Relaxed point defects in ZrMo2O8 (C2/c)

Each is one defect in a periodic cell, named by the atoms that it adds and removes. Nearby atoms may have rearranged, and its site needn't be the most stable one. Unless it was free, the lattice is the bulk crystal's, which may come from another functional.

One interstitial Na atom (Mo32NaO128Zr16, charge +1), relaxed in r2SCAN:
177
Lattice="-11.4814 -7.9181 0.0001 11.4814 -7.9181 -0.0001 -7.986 0 12.65" pbc="T T T"
O -2.008 -9.236 0.382
O -7.747 -5.26 0.395
O 3.725 -5.266 0.397
O -2.026 -1.275 0.394
O 0.75 -8.814 0.517
O 6.494 -4.855 0.506
O -4.962 -4.837 0.519
O 0.776 -0.853 0.52
O 0.878 -11.577 1.044
O -4.816 -7.596 1.029
O 6.639 -7.618 1.039
O 0.955 -3.576 1.049
O -2.526 -14.19 1.345
O 3.211 -10.251 1.351
O -8.206 -10.185 1.355
O -2.478 -6.243 1.38
Mo -3.464 -10.125 1.521
Mo -9.207 -6.151 1.529
Mo 2.265 -6.144 1.523
Mo -3.541 -2.103 1.51
Zr -0.998 -15.642 1.582
Zr -6.728 -11.718 1.578
Zr 4.732 -11.719 1.585
Mo 1.468 -10.126 1.642
Zr -0.997 -7.826 1.581
Mo 7.21 -6.151 1.634
Mo -4.255 -6.141 1.641
Na -0.997 -4.469 1.58
Mo 1.545 -2.104 1.652
O 0.53 -14.189 1.819
O -5.207 -10.25 1.811
O 6.21 -10.186 1.809
O 0.487 -6.244 1.781
O -2.874 -11.576 2.119
O -8.637 -7.618 2.124
O 2.826 -7.597 2.137
O -2.949 -3.575 2.11
O -2.744 -8.813 2.645
O 2.969 -4.837 2.643
O -2.774 -0.853 2.643
O -8.489 -4.855 2.657
O 0.014 -9.235 2.78
O -5.717 -5.263 2.766
O 5.752 -5.259 2.768
O 0.026 -1.279 2.767
O -4.004 -14.518 3.552
O 1.737 -10.579 3.558
O -9.709 -10.518 3.554
O -3.988 -6.605 3.55
O -1.238 -14.926 3.672
O -6.973 -10.982 3.668
O 4.506 -10.984 3.675
O -1.204 -7.042 3.674
O -1.07 -4.299 4.067
O -1.123 -12.169 4.218
O -6.874 -8.222 4.201
O 4.601 -8.22 4.211
O -4.527 -9.527 4.499
O -10.265 -5.568 4.513
O 1.234 -5.605 4.514
O -4.53 -1.602 4.504
Mo -5.454 -13.623 4.693
Mo -11.194 -9.651 4.694
Mo 0.288 -9.682 4.705
Zr -2.992 -8.083 4.745
Mo -5.448 -5.713 4.693
Zr 2.756 -4.107 4.745
Mo -0.528 -13.623 4.805
Mo -6.272 -9.671 4.794
Mo 5.207 -9.668 4.799
Mo -0.511 -5.728 4.788
Zr -8.727 -4.117 4.755
Zr -2.995 -0.142 4.751
O -1.458 -9.532 4.987
O -7.192 -5.572 4.983
O 4.28 -5.564 4.974
O -1.463 -1.623 4.952
O -4.857 -12.17 5.277
O -10.615 -8.202 5.309
O 0.883 -8.226 5.287
O -4.847 -4.261 5.278
O -4.747 -14.928 5.818
O -10.494 -10.978 5.795
O 0.996 -10.979 5.831
O -4.748 -7.021 5.814
O -1.98 -14.527 5.941
O -7.723 -10.571 5.931
O 3.758 -10.572 5.94
O -1.988 -6.601 5.915
O -6.004 -9.215 6.712
O -11.738 -5.255 6.723
O -0.281 -5.229 6.684
O -6.002 -1.295 6.716
O -3.235 -8.813 6.829
O -8.974 -4.854 6.847
O 2.499 -4.849 6.823
O -3.233 -0.892 6.828
O -3.124 -11.57 7.374
O -8.872 -7.601 7.4
O 2.609 -7.609 7.369
O -3.13 -3.649 7.37
O -6.529 -14.218 7.666
O -12.266 -10.256 7.658
O -0.782 -10.257 7.679
O -6.52 -6.299 7.674
Mo -1.722 -6.15 7.836
Zr -4.991 -15.672 7.907
Zr -10.731 -11.711 7.896
Zr 0.749 -11.711 7.916
Mo -7.453 -10.116 7.852
Zr -4.991 -7.761 7.906
Mo -13.191 -6.156 7.86
Mo -7.453 -2.198 7.857
Mo -2.529 -10.117 7.96
Mo -8.26 -6.151 7.976
Mo 3.209 -6.156 7.953
Mo -2.529 -2.197 7.957
O -3.453 -14.218 8.147
O -9.2 -10.257 8.134
O -3.462 -6.299 8.138
O 2.284 -10.257 8.155
O -6.857 -11.569 8.438
O -12.59 -7.609 8.444
O -1.11 -7.601 8.413
O -6.852 -3.65 8.444
O -6.747 -8.812 8.982
O -1.008 -4.853 8.966
O -12.481 -4.849 8.99
O -6.75 -0.892 8.985
O -3.977 -9.216 9.1
O 1.757 -5.254 9.089
O -9.701 -5.229 9.128
O -3.979 -1.294 9.098
O -8.003 -14.527 9.872
O -13.739 -10.571 9.874
O -2.259 -10.573 9.88
O -7.993 -6.601 9.897
O -5.235 -14.929 9.996
O -10.978 -10.979 9.982
O 0.512 -10.978 10.018
O -5.234 -7.022 9.997
O -5.125 -12.172 10.535
O -10.864 -8.227 10.526
O 0.633 -8.202 10.5
O -5.136 -4.264 10.538
O -8.523 -9.533 10.825
O -14.261 -5.565 10.839
O -2.788 -5.572 10.829
O -8.52 -1.622 10.861
Mo -9.454 -13.623 11.008
Mo -15.191 -9.669 11.014
Mo -3.709 -9.672 11.018
Mo -9.471 -5.728 11.024
Mo -4.527 -13.624 11.121
Mo -10.268 -9.683 11.108
Mo 1.21 -9.65 11.118
Zr -6.989 -8.083 11.067
Mo -4.532 -5.715 11.12
Zr -12.738 -4.108 11.067
Zr -1.254 -4.117 11.058
Zr -6.988 -0.142 11.062
O -5.454 -9.529 11.312
O -11.216 -5.608 11.298
O 0.283 -5.569 11.299
O -5.454 -1.604 11.309
O -8.86 -12.168 11.595
O -14.587 -8.221 11.606
O -3.107 -8.223 11.61
O -8.914 -4.298 11.746
O -8.744 -14.925 12.141
O -14.489 -10.985 12.138
O -3.008 -10.983 12.144
O -8.774 -7.042 12.137
O -5.979 -14.518 12.261
O -11.718 -10.579 12.254
O -0.276 -10.515 12.257
O -5.987 -6.612 12.264
